Relaxed structures from a DFT study of an adlayer of atomic Zn on Mo(110)

They can include metastable forms and reference structures, such as a clean host or a free molecule. Learned potentials proposed many of the starting structures, and made any amorphous part.

A slab (Mo64Zn19), relaxed in rev-vdW-DF2 with the first 32 atoms held:
83
Lattice="10.9074 0 0 -3.6358 10.2836 0 0 0 22.5" pbc="T T F"
Mo 0 0 6
Mo 2.727 0 6
Mo 5.454 0 6
Mo 8.181 0 6
Mo -0.909 2.571 6
Mo 1.818 2.571 6
Mo 4.545 2.571 6
Mo 7.272 2.571 6
Mo -1.818 5.142 6
Mo 0.909 5.142 6
Mo 3.636 5.142 6
Mo 6.363 5.142 6
Mo -2.727 7.713 6
Mo 0 7.713 6
Mo 2.727 7.713 6
Mo 5.454 7.713 6
Mo 0.909 1.285 8.226
Mo 3.636 1.285 8.226
Mo 6.363 1.285 8.226
Mo 9.089 1.285 8.226
Mo 0 3.856 8.226
Mo 2.727 3.856 8.226
Mo 5.454 3.856 8.226
Mo 8.181 3.856 8.226
Mo -0.909 6.427 8.226
Mo 1.818 6.427 8.226
Mo 4.545 6.427 8.226
Mo 7.272 6.427 8.226
Mo -1.818 8.998 8.226
Mo 0.909 8.998 8.226
Mo 3.636 8.998 8.226
Mo 6.363 8.998 8.226
Mo -0.899 2.558 10.446
Mo 7.268 2.572 10.431
Mo 0.925 5.137 10.445
Mo 3.642 5.142 10.442
Mo -0.003 7.715 10.431
Mo -3.634 10.278 10.442
Mo 2.71 0.007 10.451
Mo 5.436 0.013 10.466
Mo 1.82 2.57 10.489
Mo 4.532 2.584 10.451
Mo -1.808 5.135 10.465
Mo 6.383 5.149 10.468
Mo 2.731 7.736 10.461
Mo 5.456 7.711 10.457
Mo 8.181 7.692 10.468
Mo 4.524 10.272 10.461
Mo 6.319 1.305 12.612
Mo 9.064 1.263 12.586
Mo 8.207 3.819 12.637
Mo 5.486 3.887 12.629
Mo -0.865 6.415 12.637
Mo 4.557 6.434 12.624
Mo 1.831 6.459 12.586
Mo -1.836 8.958 12.629
Mo 0.875 9.033 12.612
Mo 6.361 8.985 12.624
Mo 0.873 1.232 12.689
Mo 3.588 1.319 12.701
Mo 0.046 3.824 12.687
Mo 2.765 3.908 12.689
Mo 7.295 6.41 12.752
Mo 3.612 9.015 12.763
Zn 5.372 0.058 14.795
Zn 1.888 2.522 14.815
Zn 9.937 2.489 14.824
Zn -1.556 4.957 14.812
Zn 0.967 5.226 14.824
Zn 5.407 7.745 14.81
Zn 4.704 2.581 14.861
Zn -0.866 10.131 14.861
Zn 7.449 1.454 14.998
Zn 5.17 5.235 15.04
Zn 3.15 6.636 14.957
Zn 1.113 7.917 14.998
Zn 7.694 8.807 15.04
Zn 5.699 10.243 14.957
Zn 7.121 3.87 15.116
Zn -1.275 7.423 15.114
Zn 7.407 6.332 15.851
Zn 0.575 0.803 16.102
Zn 3.072 4.332 16.103

A slab (Mo64Zn21), relaxed in rev-vdW-DF2 with the first 32 atoms held:
85
Lattice="10.9074 0 0 -3.6358 10.2836 0 0 0 22.5" pbc="T T F"
Mo 0 0 6
Mo 2.727 0 6
Mo 5.454 0 6
Mo 8.181 0 6
Mo -0.909 2.571 6
Mo 1.818 2.571 6
Mo 4.545 2.571 6
Mo 7.272 2.571 6
Mo -1.818 5.142 6
Mo 0.909 5.142 6
Mo 3.636 5.142 6
Mo 6.363 5.142 6
Mo -2.727 7.713 6
Mo 0 7.713 6
Mo 2.727 7.713 6
Mo 5.454 7.713 6
Mo 0.909 1.285 8.226
Mo 3.636 1.285 8.226
Mo 6.363 1.285 8.226
Mo 9.089 1.285 8.226
Mo 0 3.856 8.226
Mo 2.727 3.856 8.226
Mo 5.454 3.856 8.226
Mo 8.181 3.856 8.226
Mo -0.909 6.427 8.226
Mo 1.818 6.427 8.226
Mo 4.545 6.427 8.226
Mo 7.272 6.427 8.226
Mo -1.818 8.998 8.226
Mo 0.909 8.998 8.226
Mo 3.636 8.998 8.226
Mo 6.363 8.998 8.226
Mo 2.73 0.001 10.432
Mo 5.448 0.018 10.446
Mo -0.908 2.574 10.431
Mo 7.252 2.57 10.446
Mo -1.798 5.143 10.446
Mo 6.362 5.138 10.432
Mo 0.005 7.694 10.446
Mo 2.724 7.711 10.431
Mo 8.173 0.005 10.457
Mo 1.817 2.568 10.458
Mo 4.542 2.573 10.506
Mo 0.913 5.139 10.505
Mo 3.638 5.144 10.457
Mo -2.72 7.707 10.457
Mo 5.463 7.726 10.456
Mo 7.262 10.27 10.456
Mo 0.877 1.241 12.593
Mo 9.063 1.287 12.603
Mo 8.182 3.857 12.56
Mo 7.297 6.426 12.603
Mo 4.575 6.471 12.593
Mo -1.809 8.975 12.603
Mo 0.909 8.997 12.561
Mo 3.626 9.022 12.603
Mo 3.615 1.251 12.692
Mo -0.024 3.825 12.69
Mo 2.727 3.855 12.708
Mo 5.479 3.887 12.692
Mo 1.839 6.459 12.69
Mo 6.321 1.314 12.764
Mo -0.869 6.398 12.764
Mo 6.362 8.998 12.761
Zn 8.055 0.088 14.845
Zn 4.162 2.841 14.841
Zn 1.288 4.872 14.841
Zn -2.608 7.628 14.844
Zn 1.68 2.38 14.876
Zn 8.063 2.582 14.899
Zn 8.278 5.132 14.904
Zn 3.768 5.334 14.876
Zn -0.262 8.476 14.902
Zn 2.071 9.529 14.901
Zn 10.292 1.258 15.012
Zn 6.062 6.455 15.013
Zn 4.061 7.871 15.012
Zn -2.249 10.127 15.013
Zn -0.699 3.65 15.732
Zn 1.78 7.151 15.737
Zn 3.663 0.567 15.751
Zn 6.137 4.069 15.756
Zn 6.359 8.999 15.792
Zn 6.033 1.516 15.899
Zn -0.589 6.199 15.889

A slab (Mo64Zn21), relaxed in rev-vdW-DF2 with the first 32 atoms held:
85
Lattice="10.9074 0 0 -3.6358 10.2836 0 0 0 22.5" pbc="T T F"
Mo 0 0 6
Mo 2.727 0 6
Mo 5.454 0 6
Mo 8.181 0 6
Mo -0.909 2.571 6
Mo 1.818 2.571 6
Mo 4.545 2.571 6
Mo 7.272 2.571 6
Mo -1.818 5.142 6
Mo 0.909 5.142 6
Mo 3.636 5.142 6
Mo 6.363 5.142 6
Mo -2.727 7.713 6
Mo 0 7.713 6
Mo 2.727 7.713 6
Mo 5.454 7.713 6
Mo 0.909 1.285 8.226
Mo 3.636 1.285 8.226
Mo 6.363 1.285 8.226
Mo 9.089 1.285 8.226
Mo 0 3.856 8.226
Mo 2.727 3.856 8.226
Mo 5.454 3.856 8.226
Mo 8.181 3.856 8.226
Mo -0.909 6.427 8.226
Mo 1.818 6.427 8.226
Mo 4.545 6.427 8.226
Mo 7.272 6.427 8.226
Mo -1.818 8.998 8.226
Mo 0.909 8.998 8.226
Mo 3.636 8.998 8.226
Mo 6.363 8.998 8.226
Mo 2.711 0.006 10.449
Mo 10.905 0.004 10.443
Mo 4.534 2.584 10.449
Mo 7.274 2.571 10.425
Mo 3.631 5.143 10.443
Mo 0.001 7.71 10.425
Mo 5.44 0.01 10.467
Mo -0.893 2.559 10.454
Mo 1.815 2.573 10.509
Mo -1.8 5.129 10.465
Mo 0.926 5.131 10.454
Mo 6.379 5.152 10.459
Mo 2.73 7.733 10.452
Mo 5.454 7.713 10.453
Mo 8.176 7.694 10.459
Mo 4.527 10.273 10.452
Mo 6.343 1.305 12.619
Mo 9.051 1.258 12.593
Mo 8.219 3.843 12.616
Mo 5.492 3.899 12.596
Mo -0.884 6.395 12.616
Mo 4.548 6.437 12.617
Mo 1.831 6.473 12.593
Mo -1.845 8.948 12.596
Mo 0.884 9.011 12.619
Mo 6.355 8.992 12.617
Mo 0.87 1.239 12.722
Mo 3.608 1.305 12.694
Mo 2.758 3.909 12.722
Mo 3.613 9.015 12.744
Mo 0.065 3.81 12.755
Mo 7.282 6.42 12.751
Zn 5.142 0.22 14.811
Zn 2.209 2.294 14.843
Zn 5.432 7.728 14.831
Zn 9.532 2.506 14.867
Zn 4.756 2.688 14.862
Zn -1.583 4.976 14.89
Zn 0.815 5.603 14.866
Zn -0.949 10.046 14.862
Zn 7.079 3.863 15.037
Zn 5.065 5.212 15.047
Zn 3.133 6.715 14.982
Zn -1.283 7.464 15.037
Zn 7.682 8.913 15.047
Zn 5.62 10.233 14.982
Zn 7.282 1.385 15.188
Zn 1.121 8.098 15.187
Zn 7.376 6.353 15.806
Zn 3.419 9.152 15.8
Zn 0.427 0.953 16.033
Zn 2.88 4.421 16.033
Zn 0.452 3.537 16.207

A slab (Mo64Zn21), relaxed in rev-vdW-DF2 with the first 32 atoms held:
85
Lattice="10.9074 0 0 -3.6358 10.2836 0 0 0 22.5" pbc="T T F"
Mo 0 0 6
Mo 2.727 0 6
Mo 5.454 0 6
Mo 8.181 0 6
Mo -0.909 2.571 6
Mo 1.818 2.571 6
Mo 4.545 2.571 6
Mo 7.272 2.571 6
Mo -1.818 5.142 6
Mo 0.909 5.142 6
Mo 3.636 5.142 6
Mo 6.363 5.142 6
Mo -2.727 7.713 6
Mo 0 7.713 6
Mo 2.727 7.713 6
Mo 5.454 7.713 6
Mo 0.909 1.285 8.226
Mo 3.636 1.285 8.226
Mo 6.363 1.285 8.226
Mo 9.089 1.285 8.226
Mo 0 3.856 8.226
Mo 2.727 3.856 8.226
Mo 5.454 3.856 8.226
Mo 8.181 3.856 8.226
Mo -0.909 6.427 8.226
Mo 1.818 6.427 8.226
Mo 4.545 6.427 8.226
Mo 7.272 6.427 8.226
Mo -1.818 8.998 8.226
Mo 0.909 8.998 8.226
Mo 3.636 8.998 8.226
Mo 6.363 8.998 8.226
Mo 0.003 0.002 10.432
Mo 2.721 0.019 10.447
Mo 4.525 2.57 10.447
Mo 7.272 2.575 10.432
Mo 3.635 5.138 10.432
Mo 6.382 5.143 10.447
Mo -0.004 7.711 10.432
Mo 8.186 7.694 10.447
Mo 5.446 0.006 10.457
Mo 1.815 2.573 10.506
Mo 9.997 2.569 10.457
Mo -1.815 5.14 10.506
Mo 0.91 5.144 10.457
Mo 2.736 7.726 10.456
Mo 5.461 7.707 10.457
Mo 4.535 10.27 10.456
Mo 9.058 1.242 12.594
Mo 6.337 1.288 12.604
Mo 5.453 3.857 12.562
Mo 4.57 6.426 12.604
Mo 1.848 6.471 12.593
Mo -1.818 8.998 12.562
Mo 0.899 9.022 12.604
Mo 6.372 8.976 12.604
Mo 0.888 1.252 12.691
Mo 8.155 3.825 12.69
Mo 0 3.857 12.707
Mo 2.751 3.888 12.69
Mo -0.888 6.461 12.69
Mo 3.596 1.314 12.765
Mo 7.311 6.399 12.765
Mo 3.635 8.998 12.761
Zn 5.333 0.086 14.844
Zn 1.439 2.84 14.839
Zn -1.444 4.878 14.838
Zn 5.572 7.63 14.845
Zn 9.864 2.385 14.877
Zn 5.348 2.583 14.905
Zn 5.561 5.133 14.903
Zn 1.039 5.332 14.876
Zn -2.986 8.475 14.905
Zn -0.652 9.526 14.903
Zn 7.57 1.264 15.014
Zn 3.336 6.453 15.012
Zn 1.334 7.869 15.013
Zn 5.935 10.131 15.013
Zn 0.941 0.567 15.749
Zn 3.418 4.066 15.745
Zn -0.944 7.151 15.747
Zn 7.489 3.65 15.755
Zn 3.635 9 15.791
Zn 3.312 1.516 15.896
Zn 7.593 6.202 15.901

A slab (Mo64Zn22), relaxed in rev-vdW-DF2 with the first 32 atoms held:
86
Lattice="10.9074 0 0 -3.6358 10.2836 0 0 0 22.5" pbc="T T F"
Mo 0 0 6
Mo 2.727 0 6
Mo 5.454 0 6
Mo 8.181 0 6
Mo -0.909 2.571 6
Mo 1.818 2.571 6
Mo 4.545 2.571 6
Mo 7.272 2.571 6
Mo -1.818 5.142 6
Mo 0.909 5.142 6
Mo 3.636 5.142 6
Mo 6.363 5.142 6
Mo -2.727 7.713 6
Mo 0 7.713 6
Mo 2.727 7.713 6
Mo 5.454 7.713 6
Mo 0.909 1.285 8.226
Mo 3.636 1.285 8.226
Mo 6.363 1.285 8.226
Mo 9.089 1.285 8.226
Mo 0 3.856 8.226
Mo 2.727 3.856 8.226
Mo 5.454 3.856 8.226
Mo 8.181 3.856 8.226
Mo -0.909 6.427 8.226
Mo 1.818 6.427 8.226
Mo 4.545 6.427 8.226
Mo 7.272 6.427 8.226
Mo -1.818 8.998 8.226
Mo 0.909 8.998 8.226
Mo 3.636 8.998 8.226
Mo 6.363 8.998 8.226
Mo 5.45 0.006 10.426
Mo -0.904 2.562 10.44
Mo 1.825 2.569 10.446
Mo 9.086 5.148 10.426
Mo 2.732 7.704 10.44
Mo 5.46 7.711 10.446
Mo 8.192 0.006 10.451
Mo 4.543 2.583 10.463
Mo 7.262 2.574 10.459
Mo 0.921 5.148 10.451
Mo 3.644 5.136 10.483
Mo 6.349 5.139 10.46
Mo -2.728 7.725 10.463
Mo -0.01 7.716 10.459
Mo -3.628 10.277 10.483
Mo -0.923 10.281 10.459
Mo 3.648 1.302 12.627
Mo 6.382 1.262 12.639
Mo -0.017 3.846 12.597
Mo 8.149 3.866 12.591
Mo -0.89 6.404 12.639
Mo 7.284 6.444 12.627
Mo 0.877 9.008 12.591
Mo 3.619 8.988 12.597
Mo 0.95 1.27 12.68
Mo 9.131 1.328 12.668
Mo 2.677 3.838 12.68
Mo 4.586 6.412 12.68
Mo 1.859 6.47 12.668
Mo 6.313 8.98 12.68
Mo 5.431 3.838 12.755
Mo -1.841 8.979 12.755
Zn 10.728 0.038 14.804
Zn 8.043 0.131 14.801
Zn 6.819 5.08 14.845
Zn 3.457 5.18 14.804
Zn 0.771 5.272 14.801
Zn -0.453 10.221 14.845
Zn 7.384 2.594 14.854
Zn 9.414 4.13 14.944
Zn 0.112 7.736 14.854
Zn 2.143 9.272 14.944
Zn 5.211 1.462 15.047
Zn 0.628 2.747 14.969
Zn -2.061 6.604 15.047
Zn 4.264 7.889 14.969
Zn 3.068 2.615 15.132
Zn 6.704 7.757 15.132
Zn 9.493 1.855 16.171
Zn 5.174 3.678 16.174
Zn 2.222 6.997 16.171
Zn -2.098 8.82 16.174
Zn 1.549 1.036 16.533
Zn 5.184 6.178 16.534
